Relaxed structures from a DFT study of W(NtBu)2(NMe2)2 adsorbed on amorphous SiO2 with 4.1 Si-CH3 per nm²

They can include metastable forms and reference structures, such as a clean host or a free molecule. Learned potentials proposed many of the starting structures, and made any amorphous part.

A slab (C24H78N4O108Si58W), relaxed in r2SCAN+rVV10 with the first 68 atoms held:
273
Lattice="16.9037 0 0 -0.0083 17.1644 0 0 0 35" pbc="T T F"
H 10.616 1.342 5
H 2.16 9.924 5
H 2.668 0.668 5.221
H 15.612 7.37 5.189
H 7.798 8.538 5.236
H 11.116 9.251 5.221
H 7.156 15.953 5.189
H 16.245 17.12 5.236
O 8.445 7.943 5.618
O 16.893 16.526 5.618
O 2.127 1.013 5.933
O 10.575 9.595 5.933
O 16.772 5.327 6.092
O 8.316 13.909 6.092
H 2.018 3.974 6.212
H 10.465 12.556 6.212
Si 10.798 1.415 6.449
Si 15.903 6.655 6.436
Si 2.342 9.997 6.449
Si 7.447 15.237 6.436
O 12.301 2.023 6.744
Si 9.534 8.569 6.654
O 3.845 10.605 6.744
Si 1.078 17.151 6.654
H 5.013 0.811 6.884
H 13.46 9.393 6.884
Si 1.007 4.649 7.027
Si 9.455 13.231 7.027
O 9.667 2.399 7.086
O 14.518 6.223 7.147
O 2.218 8.501 7.092
O 1.211 10.981 7.086
O 6.062 14.805 7.147
O 10.665 17.083 7.092
O 10.306 7.273 7.21
O 1.85 15.855 7.21
O 16.693 7.598 7.481
O 8.237 16.18 7.481
O 14.925 2.126 7.704
O 6.469 10.708 7.704
O 0.374 0.865 7.784
O 1.732 5.891 7.81
O 8.822 9.447 7.784
O 10.179 14.474 7.81
O 10.386 4.781 7.875
O 1.93 13.363 7.875
Si 13.327 1.973 8
O 0.263 3.551 7.951
Si 1.32 7.47 7.968
Si 4.871 10.555 8
O 8.71 12.133 7.951
Si 9.767 16.052 7.968
Si 16.445 2.143 8.301
Si 9.608 3.451 8.312
Si 10.825 6.255 8.346
Si 7.989 10.725 8.301
Si 1.152 12.034 8.312
Si 2.369 14.837 8.346
O 13.062 0.506 8.647
O 4.606 9.089 8.647
O 8.096 3.811 8.835
O 16.543 12.393 8.835
O 12.956 3.131 9.101
O 4.5 11.713 9.101
O 10.351 2.717 9.562
O 1.894 11.3 9.562
O 10.039 6.651 9.685
O 1.583 15.233 9.685
Si 5.171 0.886 8.335
Si 13.619 9.471 8.332
O 6.303 2.009 8.481
O 14.751 10.593 8.478
O 12.414 6.217 8.659
Si 14 6.536 8.665
O 3.958 14.799 8.658
Si 5.545 15.115 8.666
O 14.176 8.102 8.986
O 5.724 16.681 8.986
O 3.836 1.28 9.171
O 12.28 9.87 9.161
O 1.285 7.886 9.53
O 9.736 16.474 9.528
Si 7.01 2.904 9.595
Si 15.454 11.489 9.593
O 14.891 5.786 9.807
O 6.429 14.364 9.815
O 16.475 1.986 9.902
O 8.018 10.564 9.901
Si 13.233 0.088 10.204
Si 4.772 8.668 10.204
O 5.855 3.77 10.34
O 14.297 12.357 10.332
O 6.21 8.007 10.441
O 14.663 16.595 10.443
O 7.92 1.98 10.584
O 2.095 2.538 10.583
O 16.362 10.564 10.584
O 10.542 11.127 10.576
Si 3.279 1.431 10.688
Si 13.148 2.981 10.71
O 3.568 7.736 10.715
Si 11.725 10.02 10.677
Si 4.689 11.559 10.711
O 12.021 16.32 10.716
O 0.112 4.367 10.819
O 8.556 12.946 10.82
Si 9.481 2.346 10.917
Si 0.536 2.786 10.932
Si 1.021 10.929 10.916
Si 8.982 11.366 10.93
Si 15.479 4.884 11.021
Si 1.998 8.069 10.966
Si 7.018 13.458 11.027
Si 10.45 16.651 10.964
O 13.138 1.426 11.093
O 14.606 3.535 11.065
Si 10.098 7.366 11.128
O 4.676 10.005 11.093
O 6.15 12.106 11.066
Si 1.642 15.944 11.132
O 11.224 8.552 11.198
O 2.77 17.129 11.214
O 8.683 8.078 11.358
O 0.229 16.661 11.363
O 10.181 1.011 11.514
O 1.721 9.594 11.511
O 4.44 2.042 11.683
O 12.119 3.681 11.741
O 12.886 10.628 11.673
O 3.666 12.264 11.744
Si 5.214 3.482 11.809
O 9.379 3.667 11.847
Si 7.142 7.865 11.751
Si 13.657 12.071 11.802
O 0.919 12.247 11.848
Si 15.591 16.458 11.757
O 1.471 7.054 12.087
O 9.922 15.624 12.072
O 10.278 6.202 12.248
O 6.904 6.329 12.196
O 1.817 14.777 12.248
O 15.341 14.927 12.213
O 0.345 2.186 12.408
O 4.197 4.581 12.447
O 8.797 10.755 12.402
O 15.338 5.489 12.526
O 12.637 13.16 12.452
O 6.879 14.046 12.539
O 6.511 3.66 12.797
O 14.957 12.25 12.785
O 15.285 0.454 12.865
Si 9.723 4.828 12.928
O 6.829 9.02 12.864
Si 1.263 13.405 12.933
H 1.916 4.204 13.191
H 10.372 12.78 13.174
H 0.265 4.673 13.289
Si 6.915 5.169 13.326
H 8.717 13.237 13.265
Si 15.356 13.754 13.329
Si 12.183 3.587 13.402
Si 3.722 12.155 13.406
Si 16.155 1.709 13.505
Si 7.713 10.264 13.503
Si 1.738 6.585 13.636
H 12.761 7.552 13.608
Si 10.175 15.158 13.624
H 11.453 1.315 13.737
H 13.208 1.341 13.712
H 3.001 9.871 13.68
H 4.755 9.914 13.716
C 9.668 13.387 13.744
O 15.286 3.046 13.84
C 1.219 4.818 13.762
O 10.802 4.233 13.946
O 13.282 4.646 13.911
Si 14.893 4.64 13.887
O 8.427 5.114 13.864
H 11.707 8.95 13.861
O 6.847 11.599 13.855
O 2.343 12.806 13.946
O 4.833 13.193 13.934
Si 6.442 13.189 13.896
O 16.868 13.692 13.864
Si 4.238 5.179 14.006
O 3.35 6.535 13.993
H 14.738 8.717 14.01
C 3.86 10.439 14.038
Si 12.672 13.758 14.012
O 11.784 15.117 13.996
C 12.33 1.88 14.056
H 13.926 10.255 14.283
O 5.782 5.59 14.394
C 12.223 8.126 14.375
O 14.219 14.159 14.4
H 8.285 16.477 14.468
H 9.808 0.2 14.602
H 16.773 7.875 14.589
H 1.377 8.786 14.648
C 9.34 16.381 14.727
H 0.744 0.265 14.799
H 3.089 3.126 14.85
H 1.183 4.44 14.782
H 11.478 7.473 14.829
C 0.939 7.794 14.779
H 9.149 8.748 14.784
C 14.257 9.336 14.782
H 11.627 11.634 14.818
H 9.629 12.999 14.759
C 0.081 1.103 15.027
C 8.566 9.645 15.007
H 12.335 1.917 15.148
H 3.828 10.457 15.131
C 3.787 3.867 15.235
C 12.19 12.463 15.25
C 15.39 5.466 15.447
N 13.145 8.624 15.382
H 9.247 10.397 15.411
H 0.675 1.89 15.495
H 4.705 3.351 15.523
H 14.871 6.427 15.524
H 14.998 9.602 15.536
C 6.95 14.01 15.46
H 6.506 15.007 15.499
H 16.452 5.63 15.592
H 8.016 14.103 15.636
H 13.096 12.052 15.7
H 16.25 0.754 15.755
H 1.082 7.505 15.822
H 7.845 9.387 15.786
H 9.417 16.111 15.781
H 3.361 4.301 16.142
H 11.592 12.886 16.059
H 15.022 4.846 16.267
H 9.967 5.624 16.268
H 6.515 13.431 16.278
H 12.328 4.732 16.436
W 12.823 8.499 17.317
C 9.892 5.627 17.357
C 12.213 4.694 17.521
N 11.805 7.079 17.557
H 0.064 8.855 17.591
H 9.451 4.679 17.671
H 9.225 6.437 17.659
H 11.811 3.717 17.802
H 9.925 9.197 17.769
H 9.964 10.97 17.761
H 13.197 4.813 17.979
C 11.278 5.814 17.988
H 16.14 6.482 17.951
N 14.391 8.528 18.131
N 11.83 10.03 18.057
C 10.39 10.068 18.225
H 12.067 12.115 18.279
H 13.539 11.159 18.524
C 16.684 9.082 18.62
H 16.442 10.145 18.68
C 12.463 11.175 18.686
C 15.827 6.748 18.961
C 15.472 8.236 19.03
H 14.956 6.144 19.221
H 0.633 8.881 19.272
H 10.121 10.091 19.291
C 11.168 5.807 19.516
H 16.638 6.512 19.654
H 12.273 11.18 19.769
H 10.756 4.859 19.87
H 10.52 6.618 19.853
H 12.155 5.949 19.962
C 15.038 8.601 20.455
H 14.765 9.656 20.509
H 14.168 8.007 20.745
H 15.845 8.412 21.166

The free adsorbate (C12H30N4W), relaxed in r2SCAN+rVV10:
47
C12H30N4W
W 0.025 -0.662 -0.381
C 2.534 1.744 1.28
C 2.215 1.619 -0.214
C 3.512 1.428 -1.008
C 1.485 2.874 -0.702
N 1.379 0.47 -0.424
H 3.034 0.842 1.636
H 1.613 1.872 1.851
H 3.184 2.601 1.466
H 3.293 1.327 -2.072
H 4.178 2.283 -0.87
H 4.031 0.527 -0.676
H 0.561 3.012 -0.141
H 1.234 2.775 -1.76
H 2.112 3.759 -0.573
C -3.726 0.426 0.796
C -2.311 0.559 1.373
C -1.91 2.035 1.428
C -2.263 -0.049 2.779
N -1.406 -0.167 0.529
H -3.764 0.847 -0.21
H -4.014 -0.625 0.742
H -4.448 0.954 1.422
H -0.901 2.134 1.831
H -1.922 2.466 0.425
H -2.597 2.602 2.061
H -2.547 -1.102 2.746
H -2.947 0.475 3.45
H -1.251 0.021 3.183
C -1.917 -1.263 -2.636
N -0.558 -0.957 -2.234
C 0.335 -0.883 -3.375
H -1.972 -2.242 -3.132
H -2.577 -1.277 -1.771
H -2.291 -0.513 -3.347
H 0.38 -1.843 -3.905
H 1.342 -0.619 -3.057
H -0.012 -0.125 -4.092
C 2.096 -2.696 0.525
N 0.702 -2.304 0.46
C -0.158 -3.277 1.106
H 2.729 -1.934 0.074
H 2.266 -3.646 -0.002
H 2.41 -2.84 1.569
H -1.198 -2.954 1.072
H 0.128 -3.411 2.159
H -0.084 -4.257 0.616
